Relaxed structures from a DFT study of cyclo[CH(SiI2)CHCHCHCH] adsorbed on Si-terminated NiSi2(111)

They can include metastable forms and reference structures, such as a clean host or a free molecule. Learned potentials proposed many of the starting structures, and made any amorphous part.

A slab (C5H5I2Ni36Si73), relaxed in rev-vdW-DF2 with the first 54 atoms held:
121
Lattice="11.5344 0 0 -5.7672 9.9891 0 0 0 27.5" pbc="T T F"
Si 0 2.22 6
Si 3.845 2.22 6
Si 7.69 2.22 6
Si -1.922 5.55 6
Si 1.922 5.55 6
Si 5.767 5.55 6
Si -3.845 8.879 6
Si 0 8.879 6
Si 3.845 8.879 6
Ni 1.922 1.11 6.785
Ni 5.767 1.11 6.785
Ni 9.612 1.11 6.785
Ni 0 4.44 6.785
Ni 3.845 4.44 6.785
Ni 7.69 4.44 6.785
Ni -1.922 7.769 6.785
Ni 1.922 7.769 6.785
Ni 5.767 7.769 6.785
Si 0 0 7.57
Si 3.845 0 7.57
Si 7.69 0 7.57
Si -1.922 3.33 7.57
Si 1.922 3.33 7.57
Si 5.767 3.33 7.57
Si -3.845 6.659 7.57
Si 0 6.659 7.57
Si 3.845 6.659 7.57
Si 1.922 1.11 9.139
Si 5.767 1.11 9.139
Si 9.612 1.11 9.139
Si 0 4.44 9.139
Si 3.845 4.44 9.139
Si 7.69 4.44 9.139
Si -1.922 7.769 9.139
Si 1.922 7.769 9.139
Si 5.767 7.769 9.139
Ni 0 0 9.924
Ni 3.845 0 9.924
Ni 7.69 0 9.924
Ni -1.922 3.33 9.924
Ni 1.922 3.33 9.924
Ni 5.767 3.33 9.924
Ni -3.845 6.659 9.924
Ni 0 6.659 9.924
Ni 3.845 6.659 9.924
Si 0 2.22 10.709
Si 3.845 2.22 10.709
Si 7.69 2.22 10.709
Si -1.922 5.55 10.709
Si 1.922 5.55 10.709
Si 5.767 5.55 10.709
Si -3.845 8.879 10.709
Si 0 8.879 10.709
Si 3.845 8.879 10.709
Si -1.891 3.312 12.281
Si 1.955 3.311 12.281
Si 5.799 3.305 12.279
Si -3.803 6.639 12.282
Si 0.033 6.638 12.269
Si 3.868 6.639 12.28
Si -5.733 9.97 12.283
Si -1.875 9.965 12.275
Si 1.943 9.965 12.274
Ni 0.034 2.204 13.049
Ni -3.782 8.861 13.045
Ni 3.855 8.86 13.044
Ni 3.887 2.192 13.057
Ni 7.717 2.193 13.056
Ni -1.878 5.538 13.056
Ni 1.948 5.536 13.057
Ni 5.801 5.521 13.053
Ni 0.037 8.839 13.084
Si 5.805 7.76 13.745
Si 5.804 1.071 13.849
Si 9.651 1.087 13.849
Si 3.873 4.419 13.818
Si 7.736 4.421 13.816
Si 1.956 1.088 13.853
Si 0.037 4.419 13.871
Si -1.885 7.739 13.9
Si 1.963 7.738 13.902
Si 0.058 2.192 15.431
Si 3.895 2.177 15.448
Si 7.753 2.176 15.445
Si -1.859 5.518 15.47
Si 1.973 5.518 15.472
Si 5.825 5.535 15.465
Si -3.764 8.842 15.46
Si 0.058 8.806 15.476
Si 3.88 8.841 15.459
Ni 5.826 7.775 15.968
Ni 5.825 1.038 16.144
Ni 3.891 4.415 16.089
Ni 7.759 4.414 16.086
Ni 1.986 1.084 16.16
Ni 9.664 1.084 16.155
Ni 0.057 4.395 16.18
Ni -1.882 7.711 16.229
Ni 2 7.71 16.232
Si 5.825 3.281 16.785
Si -5.712 9.947 16.831
Si -1.89 3.308 16.9
Si 2.002 3.311 16.904
Si 0.056 6.613 16.932
Si -1.874 9.951 16.915
Si 1.986 9.95 16.912
Si 4.021 6.618 17.011
Si 7.633 6.617 17.005
C 4.602 6.683 18.933
C 7.06 6.678 18.926
Si 5.824 3.917 18.998
C 5.83 5.789 19.289
C 5.157 8.03 19.268
C 6.513 8.028 19.264
H -4.387 8.901 19.433
H 4.528 8.906 19.441
H -3.573 6.399 19.497
H 3.703 6.41 19.509
I 3.823 3.042 20.218
I 7.823 3.03 20.211
H 5.833 5.787 20.403

A slab (C5H5I2Ni36Si73), relaxed in rev-vdW-DF2 with the first 54 atoms held:
121
Lattice="11.5344 0 0 -5.7672 9.9891 0 0 0 27.5" pbc="T T F"
Si 0 2.22 6
Si 3.845 2.22 6
Si 7.69 2.22 6
Si -1.922 5.55 6
Si 1.922 5.55 6
Si 5.767 5.55 6
Si -3.845 8.879 6
Si 0 8.879 6
Si 3.845 8.879 6
Ni 1.922 1.11 6.785
Ni 5.767 1.11 6.785
Ni 9.612 1.11 6.785
Ni 0 4.44 6.785
Ni 3.845 4.44 6.785
Ni 7.69 4.44 6.785
Ni -1.922 7.769 6.785
Ni 1.922 7.769 6.785
Ni 5.767 7.769 6.785
Si 0 0 7.57
Si 3.845 0 7.57
Si 7.69 0 7.57
Si -1.922 3.33 7.57
Si 1.922 3.33 7.57
Si 5.767 3.33 7.57
Si -3.845 6.659 7.57
Si 0 6.659 7.57
Si 3.845 6.659 7.57
Si 1.922 1.11 9.139
Si 5.767 1.11 9.139
Si 9.612 1.11 9.139
Si 0 4.44 9.139
Si 3.845 4.44 9.139
Si 7.69 4.44 9.139
Si -1.922 7.769 9.139
Si 1.922 7.769 9.139
Si 5.767 7.769 9.139
Ni 0 0 9.924
Ni 3.845 0 9.924
Ni 7.69 0 9.924
Ni -1.922 3.33 9.924
Ni 1.922 3.33 9.924
Ni 5.767 3.33 9.924
Ni -3.845 6.659 9.924
Ni 0 6.659 9.924
Ni 3.845 6.659 9.924
Si 0 2.22 10.709
Si 3.845 2.22 10.709
Si 7.69 2.22 10.709
Si -1.922 5.55 10.709
Si 1.922 5.55 10.709
Si 5.767 5.55 10.709
Si -3.845 8.879 10.709
Si 0 8.879 10.709
Si 3.845 8.879 10.709
Si -1.89 3.311 12.275
Si 1.95 3.307 12.277
Si 5.809 3.305 12.275
Si -3.81 6.637 12.282
Si 0.027 6.638 12.276
Si 3.877 6.638 12.285
Si -5.736 9.973 12.282
Si -1.889 9.971 12.267
Si 1.957 9.98 12.274
Ni 3.888 2.192 13.041
Ni 1.95 5.524 13.05
Ni 0.033 8.869 13.041
Ni 0.03 2.198 13.06
Ni 7.731 2.202 13.086
Ni -1.892 5.526 13.06
Ni 5.808 5.512 13.063
Ni -3.798 8.867 13.059
Ni 3.869 8.87 13.06
Si 5.805 7.749 13.749
Si 1.96 1.097 13.836
Si 3.878 4.406 13.819
Si -1.879 7.744 13.833
Si 1.948 7.748 13.817
Si 5.808 1.09 13.869
Si 9.659 1.093 13.893
Si 0.024 4.41 13.857
Si 7.737 4.421 13.891
Si 3.905 2.183 15.417
Si 1.946 5.497 15.434
Si 0.056 8.85 15.417
Si 0.057 2.185 15.47
Si 7.772 2.2 15.478
Si -1.867 5.516 15.47
Si 5.834 5.503 15.475
Si -3.794 8.842 15.472
Si 3.899 8.86 15.476
Ni 5.814 7.728 15.989
Ni 1.982 1.083 16.12
Ni 3.888 4.383 16.1
Ni -1.859 7.734 16.117
Ni 1.955 7.735 16.099
Ni 5.84 1.084 16.18
Ni 9.698 1.069 16.216
Ni 0.046 4.4 16.169
Ni 7.755 4.432 16.214
Si 3.881 6.614 16.785
Si -1.87 9.954 16.838
Si -1.865 3.296 16.931
Si 1.98 3.287 16.889
Si 5.813 3.312 16.901
Si 0.048 6.637 16.89
Si 1.988 9.939 16.904
Si -3.832 6.713 17.002
Si -5.655 9.871 17.006
C -4.073 7.258 18.92
C -5.302 9.388 18.924
Si 4.476 6.961 19.011
C -3.168 8.417 19.207
C -3.844 9.59 19.209
C 6.094 7.889 19.314
H 2.364 0.583 19.384
H -2.097 8.306 19.38
H 11.336 0.049 19.516
H 7.691 6.356 19.509
I 4.781 4.8 20.232
I 2.762 8.315 20.228
H 6.113 7.897 20.426
